Relaxed structures: Pnma Fe3C(010) on P63/mmc Na3As(10-10)

2 cells of Fe3C(010) on 1 of Na3As(10-10), with [100] along [1-210]; the film is strained by −1.6% and −3.0% in the plane and +2.6% along its normal. The learned potential PET-MAD placed the film on the substrate, for up to three pairs of terminations. DFT then relaxed up to 6 Å on each side of the interface, with the rest of the substrate held and the rest of the film rigid, and the same atoms of each slab alone.

The interface (12 As, 16 C, 48 Fe and 36 Na atoms), relaxed in r2SCAN+rVV10:
112
Lattice="5.0107 0 0 0 8.9286 0 0 0 53.76" pbc="T T F"
Na 5.006 6.698 7.073
Na 2.504 0.658 8.473
Na 2.503 3.798 8.474
As 2.502 6.692 8.552
As 0 2.228 9.757
Na 5.003 5.186 9.941
Na 5.01 8.2 9.945
Na 2.506 2.224 11.304
Na 2.503 6.686 11.404
Na 0 0.722 12.797
Na 0 3.742 12.797
As 0 6.697 12.797
As 2.505 2.232 14.244
Na 2.505 5.186 14.244
Na 2.505 8.206 14.244
Na 0 2.232 15.69
Na 0 6.697 15.69
Na 2.505 0.722 17.137
Na 2.505 3.742 17.137
As 2.505 6.697 17.137
As 0 2.232 18.583
Na 0 5.186 18.583
Na 0 8.206 18.583
Na 2.505 2.232 20.03
Na 2.505 6.697 20.03
Na 0 0.722 21.476
Na 0 3.742 21.476
As 0 6.697 21.476
As 2.505 2.232 22.923
Na 2.505 5.186 22.923
Na 2.505 8.206 22.923
Na 0 2.232 24.369
Na 0 6.697 24.369
Na 2.505 0.722 25.816
Na 2.505 3.742 25.816
As 2.505 6.697 25.816
As 0 2.232 27.262
Na 0 5.186 27.262
Na 0 8.206 27.262
Na 2.455 2.801 28.911
Na 2.528 6.763 29.029
Na 4.913 0.921 29.837
Na 4.94 4.386 31.331
Na 2.252 8.873 31.811
As 2.404 2.874 31.96
As 4.814 7.412 31.959
Na 2.43 5.728 32.35
Na 4.675 1.27 32.698
Fe 1.242 2.801 34.169
Fe 3.582 3.529 34.17
Fe 0.978 7.272 34.176
Fe 3.6 7.881 34.203
Fe 0.5 0.5 35.31
Fe 2.999 1.289 35.256
C 4.714 2.275 35.325
Fe 0.464 4.944 35.264
Fe 2.961 5.797 35.307
C 2.172 8.454 35.425
C 2.186 4.046 35.469
C 4.67 6.686 35.527
Fe 1.217 2.738 36.592
Fe 3.74 3.519 36.593
Fe 1.213 7.196 36.627
Fe 3.717 8.008 36.618
Fe 1.963 0.535 37.437
Fe 4.471 1.275 37.436
Fe 1.954 4.986 37.438
Fe 4.457 5.73 37.442
C 3.461 0.078 38.68
C 0.956 1.727 38.681
Fe 2.658 2.741 38.663
Fe 0.152 3.521 38.667
C 3.457 4.532 38.684
C 0.952 6.193 38.679
Fe 2.658 7.209 38.674
Fe 0.152 7.991 38.674
Fe 1.955 0.511 39.925
Fe 4.46 1.292 39.925
Fe 1.955 4.975 39.925
Fe 4.46 5.756 39.925
Fe 1.205 2.743 40.745
Fe 3.71 3.524 40.745
Fe 1.205 7.207 40.745
Fe 3.71 7.988 40.745
Fe 0.519 0.513 42.007
Fe 3.024 1.289 42.007
C 4.71 2.296 42.007
C 2.205 3.971 42.007
Fe 0.519 4.977 42.007
Fe 3.024 5.754 42.007
C 4.71 6.76 42.007
C 2.205 8.435 42.007
Fe 1.205 2.743 43.268
Fe 3.71 3.524 43.268
Fe 1.205 7.207 43.268
Fe 3.71 7.988 43.268
Fe 1.955 0.511 44.089
Fe 4.46 1.292 44.089
Fe 1.955 4.975 44.089
Fe 4.46 5.756 44.089
C 3.46 0.064 45.35
C 0.954 1.739 45.35
Fe 2.64 2.745 45.35
Fe 0.135 3.522 45.35
C 3.46 4.528 45.35
C 0.954 6.203 45.35
Fe 2.64 7.209 45.35
Fe 0.135 7.986 45.35
Fe 1.955 0.511 46.612
Fe 4.46 1.292 46.612
Fe 1.955 4.975 46.612
Fe 4.46 5.756 46.612

The strained slab of Pnma Fe3C(010) alone (16 C and 48 Fe atoms), relaxed in r2SCAN+rVV10:
64
Lattice="5.0107 0 0 0 8.9286 0 0 0 25.6" pbc="T T F"
Fe 1.175 2.657 6.673
Fe 3.679 3.589 6.673
Fe 1.175 7.121 6.673
Fe 3.679 8.053 6.673
Fe 0.484 0.486 7.709
Fe 2.99 1.297 7.709
Fe 0.484 4.95 7.709
Fe 2.99 5.761 7.709
C 4.67 2.256 7.862
C 2.164 3.991 7.862
C 4.67 6.72 7.862
C 2.164 8.455 7.862
Fe 1.204 2.71 9.088
Fe 3.71 3.536 9.089
Fe 1.204 7.174 9.088
Fe 3.71 8 9.089
Fe 1.918 0.503 9.882
Fe 4.423 1.279 9.882
Fe 1.918 4.967 9.882
Fe 4.423 5.743 9.882
C 3.426 0.068 11.148
C 0.92 1.714 11.148
Fe 2.624 2.727 11.146
Fe 0.119 3.519 11.146
C 3.426 4.532 11.148
C 0.92 6.178 11.148
Fe 2.624 7.191 11.146
Fe 0.119 7.984 11.146
Fe 1.926 0.5 12.39
Fe 4.431 1.282 12.39
Fe 1.926 4.965 12.39
Fe 4.431 5.746 12.39
Fe 1.176 2.733 13.21
Fe 3.681 3.514 13.21
Fe 1.176 7.197 13.21
Fe 3.681 7.978 13.21
Fe 0.49 0.503 14.472
Fe 2.995 1.279 14.472
C 4.682 2.286 14.472
C 2.176 3.961 14.472
Fe 0.49 4.967 14.472
Fe 2.995 5.744 14.472
C 4.682 6.75 14.472
C 2.176 8.425 14.472
Fe 1.176 2.733 15.734
Fe 3.681 3.514 15.734
Fe 1.176 7.197 15.734
Fe 3.681 7.978 15.734
Fe 1.926 0.5 16.554
Fe 4.431 1.282 16.554
Fe 1.926 4.965 16.554
Fe 4.431 5.746 16.554
C 3.431 0.053 17.816
C 0.926 1.728 17.816
Fe 2.612 2.735 17.816
Fe 0.106 3.511 17.816
C 3.431 4.518 17.816
C 0.926 6.193 17.816
Fe 2.612 7.199 17.816
Fe 0.106 7.976 17.816
Fe 1.926 0.5 19.077
Fe 4.431 1.282 19.077
Fe 1.926 4.965 19.077
Fe 4.431 5.746 19.077

The interface (12 As, 16 C, 48 Fe and 36 Na atoms), relaxed in r2SCAN+rVV10:
112
Lattice="5.0107 0 0 0 8.9286 0 0 0 53.76" pbc="T T F"
Na 5.006 6.698 7.397
Na 2.504 0.658 8.796
Na 2.503 3.798 8.797
As 2.502 6.692 8.875
As 0 2.228 10.08
Na 5.003 5.186 10.264
Na 5.01 8.2 10.268
Na 2.506 2.224 11.627
Na 2.503 6.686 11.728
Na 0 0.722 13.121
Na 0 3.742 13.121
As 0 6.697 13.121
As 2.505 2.232 14.567
Na 2.505 5.186 14.567
Na 2.505 8.206 14.567
Na 0 2.232 16.014
Na 0 6.697 16.014
Na 2.505 0.722 17.46
Na 2.505 3.742 17.46
As 2.505 6.697 17.46
As 0 2.232 18.907
Na 0 5.186 18.907
Na 0 8.206 18.907
Na 2.505 2.232 20.353
Na 2.505 6.697 20.353
Na 0 0.722 21.799
Na 0 3.742 21.799
As 0 6.697 21.799
As 2.505 2.232 23.246
Na 2.505 5.186 23.246
Na 2.505 8.206 23.246
Na 0 2.232 24.692
Na 0 6.697 24.692
Na 2.505 0.722 26.139
Na 2.505 3.742 26.139
As 2.505 6.697 26.139
As 0 2.232 27.585
Na 0 5.186 27.585
Na 0 8.206 27.585
Na 2.513 1.774 29.092
Na 2.502 6.746 29.101
Na 4.995 3.469 30.141
As 5.006 6.54 30.611
Na 0.164 0.492 31.71
Na 2.474 5.276 31.826
As 2.569 2.288 31.974
Na 2.745 8.188 32.341
Na 5.006 4.376 32.72
Fe 3.784 2.08 34.123
Fe 1.287 2.177 34.196
Fe 1.058 6.862 34.55
Fe 3.587 6.258 34.615
Fe 0.193 0.166 35.218
Fe 2.71 4.016 35.265
Fe 2.833 8.504 35.3
Fe 0.314 4.573 35.399
Fe 2.171 1.689 36.378
Fe 4.657 2.403 36.38
C 1.321 7.98 36.542
C 3.811 5.156 36.63
Fe 2.123 6.174 36.583
Fe 4.645 6.94 36.605
C 3.84 0.665 36.679
C 1.317 3.419 36.706
Fe 0.355 0.225 37.789
Fe 2.861 3.876 37.793
Fe 0.329 4.684 37.832
Fe 2.827 8.366 37.806
Fe 3.602 1.687 38.614
Fe 1.09 2.422 38.604
Fe 3.578 6.129 38.657
Fe 1.079 6.903 38.674
Fe 1.78 0.206 39.873
C 0.093 1.213 39.873
C 2.599 2.888 39.873
Fe 4.285 3.894 39.873
Fe 1.78 4.67 39.873
C 0.093 5.677 39.873
C 2.599 7.352 39.873
Fe 4.285 8.358 39.873
Fe 3.599 1.659 41.135
Fe 1.094 2.441 41.135
Fe 3.599 6.124 41.135
Fe 1.094 6.905 41.135
Fe 0.344 0.208 41.955
Fe 2.849 3.892 41.955
Fe 0.344 4.673 41.955
Fe 2.849 8.356 41.955
C 3.85 0.655 43.217
Fe 2.163 1.662 43.217
Fe 4.669 2.438 43.217
C 1.344 3.445 43.217
C 3.85 5.12 43.217
Fe 2.163 6.126 43.217
Fe 4.669 6.903 43.217
C 1.344 7.909 43.217
Fe 0.344 0.208 44.479
Fe 2.849 3.892 44.479
Fe 0.344 4.673 44.479
Fe 2.849 8.356 44.479
Fe 3.599 1.659 45.299
Fe 1.094 2.441 45.299
Fe 3.599 6.124 45.299
Fe 1.094 6.905 45.299
Fe 1.78 0.206 46.56
C 0.093 1.213 46.56
C 2.599 2.888 46.56
Fe 4.285 3.894 46.56
Fe 1.78 4.67 46.56
C 0.093 5.677 46.56
C 2.599 7.352 46.56
Fe 4.285 8.358 46.56

The strained slab of Pnma Fe3C(010) alone (16 C and 48 Fe atoms), relaxed in r2SCAN+rVV10:
64
Lattice="5.0107 0 0 0 8.9286 0 0 0 25.6" pbc="T T F"
Fe 1.204 2.563 6.749
Fe 1.204 7.027 6.749
Fe 3.712 1.516 6.752
Fe 3.712 5.981 6.752
Fe 0.719 0.279 7.617
Fe 3.224 3.801 7.615
Fe 0.719 4.743 7.617
Fe 3.224 8.265 7.615
Fe 2.444 1.634 8.8
Fe 4.95 2.445 8.802
Fe 2.444 6.098 8.8
Fe 4.95 6.909 8.802
C 4.158 0.654 8.893
C 1.654 3.426 8.891
C 4.158 5.118 8.893
C 1.654 7.89 8.891
Fe 0.641 0.189 10.082
Fe 3.146 3.89 10.082
Fe 0.641 4.654 10.082
Fe 3.146 8.355 10.082
Fe 3.925 1.672 10.936
Fe 1.42 2.407 10.936
Fe 3.925 6.136 10.936
Fe 1.42 6.871 10.936
Fe 2.107 0.196 12.169
C 0.42 1.202 12.169
C 2.926 2.877 12.169
Fe 4.612 3.884 12.169
Fe 2.107 4.66 12.169
C 0.42 5.667 12.169
C 2.926 7.341 12.169
Fe 4.612 8.348 12.169
Fe 3.926 1.649 13.431
Fe 1.421 2.43 13.431
Fe 3.926 6.113 13.431
Fe 1.421 6.894 13.431
Fe 0.671 0.198 14.251
Fe 3.176 3.881 14.251
Fe 0.671 4.662 14.251
Fe 3.176 8.346 14.251
C 4.176 0.645 15.513
Fe 2.49 1.651 15.513
Fe 4.995 2.428 15.513
C 1.671 3.434 15.513
C 4.176 5.109 15.513
Fe 2.49 6.116 15.513
Fe 4.995 6.892 15.513
C 1.671 7.899 15.513
Fe 0.671 0.198 16.774
Fe 3.176 3.881 16.774
Fe 0.671 4.662 16.774
Fe 3.176 8.346 16.774
Fe 3.926 1.649 17.595
Fe 1.421 2.43 17.595
Fe 3.926 6.113 17.595
Fe 1.421 6.894 17.595
Fe 2.107 0.196 18.857
C 0.42 1.202 18.857
C 2.926 2.877 18.857
Fe 4.612 3.884 18.857
Fe 2.107 4.66 18.857
C 0.42 5.667 18.857
C 2.926 7.341 18.857
Fe 4.612 8.348 18.857

The interface (12 As, 16 C, 48 Fe and 36 Na atoms), relaxed in r2SCAN+rVV10:
112
Lattice="5.0107 0 0 0 8.9286 0 0 0 53.76" pbc="T T F"
Na 5.006 6.698 7.339
Na 2.504 0.658 8.739
Na 2.503 3.798 8.74
As 2.502 6.692 8.818
As 0 2.228 10.023
Na 5.003 5.186 10.207
Na 5.01 8.2 10.211
Na 2.506 2.224 11.57
Na 2.503 6.686 11.671
Na 0 0.722 13.063
Na 0 3.742 13.063
As 0 6.697 13.063
As 2.505 2.232 14.51
Na 2.505 5.186 14.51
Na 2.505 8.206 14.51
Na 0 2.232 15.957
Na 0 6.697 15.957
Na 2.505 0.722 17.403
Na 2.505 3.742 17.403
As 2.505 6.697 17.403
As 0 2.232 18.849
Na 0 5.186 18.849
Na 0 8.206 18.849
Na 2.505 2.232 20.296
Na 2.505 6.697 20.296
Na 0 0.722 21.742
Na 0 3.742 21.742
As 0 6.697 21.742
As 2.505 2.232 23.189
Na 2.505 5.186 23.189
Na 2.505 8.206 23.189
Na 0 2.232 24.635
Na 0 6.697 24.635
Na 2.505 0.722 26.082
Na 2.505 3.742 26.082
As 2.505 6.697 26.082
As 0 2.232 27.528
Na 0 5.186 27.528
Na 0 8.206 27.528
Na 2.527 1.765 29.035
Na 2.487 6.546 29.023
Na 0.059 3.471 30.091
As 4.971 6.699 30.523
Na 2.758 8.267 31.777
As 2.568 2.422 31.892
Na 0.201 0.717 32.015
Na 2.059 5.447 32.091
Na 4.536 4.487 32.577
Fe 1.456 2.903 34.131
Fe 3.783 2.118 34.19
Fe 3.823 6.644 34.404
Fe 1.311 7.498 34.352
C 2.991 8.335 34.54
C 0.465 1.358 34.576
C 3.042 3.818 34.628
C 0.492 5.805 34.559
Fe 2.084 5.22 35.32
Fe 4.616 4.389 35.448
Fe 4.556 8.906 35.395
Fe 2.049 0.764 35.453
Fe 0.308 2.239 36.398
Fe 2.794 2.981 36.409
Fe 0.339 6.708 36.437
Fe 2.802 7.439 36.454
Fe 3.493 5.249 37.541
Fe 0.982 0.016 37.594
Fe 3.504 0.78 37.568
C 4.303 3.458 37.619
Fe 1.007 4.481 37.57
C 1.794 1.799 37.671
C 4.299 7.912 37.679
C 1.796 6.271 37.755
Fe 0.28 2.263 38.874
Fe 2.793 3.034 38.87
Fe 0.273 6.707 38.908
Fe 2.798 7.503 38.909
Fe 4.55 0.027 39.701
Fe 2.045 0.808 39.701
Fe 4.55 4.491 39.701
Fe 2.045 5.272 39.701
C 0.539 1.255 40.963
Fe 3.864 2.261 40.963
Fe 1.359 3.038 40.963
C 3.045 4.044 40.963
C 0.539 5.719 40.963
Fe 3.864 6.725 40.963
Fe 1.359 7.502 40.963
C 3.045 8.508 40.963
Fe 4.55 0.027 42.224
Fe 2.045 0.808 42.224
Fe 4.55 4.491 42.224
Fe 2.045 5.272 42.224
Fe 0.289 2.259 43.044
Fe 2.794 3.04 43.044
Fe 0.289 6.723 43.044
Fe 2.794 7.504 43.044
Fe 0.975 0.029 44.306
Fe 3.48 0.805 44.306
C 1.794 1.812 44.306
C 4.299 3.487 44.306
Fe 0.975 4.493 44.306
Fe 3.48 5.27 44.306
C 1.794 6.276 44.306
C 4.299 7.951 44.306
Fe 0.289 2.259 45.568
Fe 2.794 3.04 45.568
Fe 0.289 6.723 45.568
Fe 2.794 7.504 45.568
Fe 4.55 0.027 46.388
Fe 2.045 0.808 46.388
Fe 4.55 4.491 46.388
Fe 2.045 5.272 46.388

The strained slab of Pnma Fe3C(010) alone (16 C and 48 Fe atoms), relaxed in r2SCAN+rVV10:
64
Lattice="5.0107 0 0 0 8.9286 0 0 0 25.6" pbc="T T F"
Fe 3.815 2.166 6.796
Fe 1.309 3.073 6.795
Fe 3.815 6.63 6.796
Fe 1.309 7.538 6.795
C 0.516 1.366 6.999
C 3.021 3.873 6.999
C 0.516 5.83 6.999
C 3.021 8.338 6.999
Fe 2.071 0.786 7.858
Fe 4.576 4.453 7.859
Fe 2.071 5.251 7.858
Fe 4.576 8.917 7.859
Fe 0.317 2.257 8.886
Fe 2.822 2.982 8.887
Fe 0.317 6.722 8.886
Fe 2.822 7.447 8.887
Fe 0.996 0.008 10.023
Fe 3.501 0.769 10.023
Fe 0.996 4.472 10.023
Fe 3.501 5.233 10.023
C 1.8 1.797 10.149
C 4.305 3.443 10.148
C 1.8 6.261 10.149
C 4.305 7.908 10.148
Fe 0.287 2.228 11.359
Fe 2.793 3.013 11.359
Fe 0.287 6.692 11.359
Fe 2.793 7.478 11.359
Fe 2.05 0.779 12.169
Fe 4.555 4.462 12.169
Fe 2.05 5.243 12.169
Fe 4.555 8.926 12.169
C 0.545 1.226 13.431
Fe 3.869 2.232 13.431
Fe 1.364 3.009 13.431
C 3.05 4.015 13.431
C 0.545 5.69 13.431
Fe 3.869 6.696 13.431
Fe 1.364 7.473 13.431
C 3.05 8.479 13.431
Fe 2.05 0.779 14.693
Fe 4.555 4.462 14.693
Fe 2.05 5.243 14.693
Fe 4.555 8.926 14.693
Fe 0.294 2.23 15.513
Fe 2.8 3.011 15.513
Fe 0.294 6.694 15.513
Fe 2.8 7.475 15.513
Fe 0.98 0 16.774
Fe 3.486 0.776 16.774
C 1.799 1.783 16.774
C 4.305 3.458 16.774
Fe 0.98 4.464 16.774
Fe 3.486 5.241 16.774
C 1.799 6.247 16.774
C 4.305 7.922 16.774
Fe 0.294 2.23 18.036
Fe 2.8 3.011 18.036
Fe 0.294 6.694 18.036
Fe 2.8 7.475 18.036
Fe 2.05 0.779 18.857
Fe 4.555 4.462 18.857
Fe 2.05 5.243 18.857
Fe 4.555 8.926 18.857
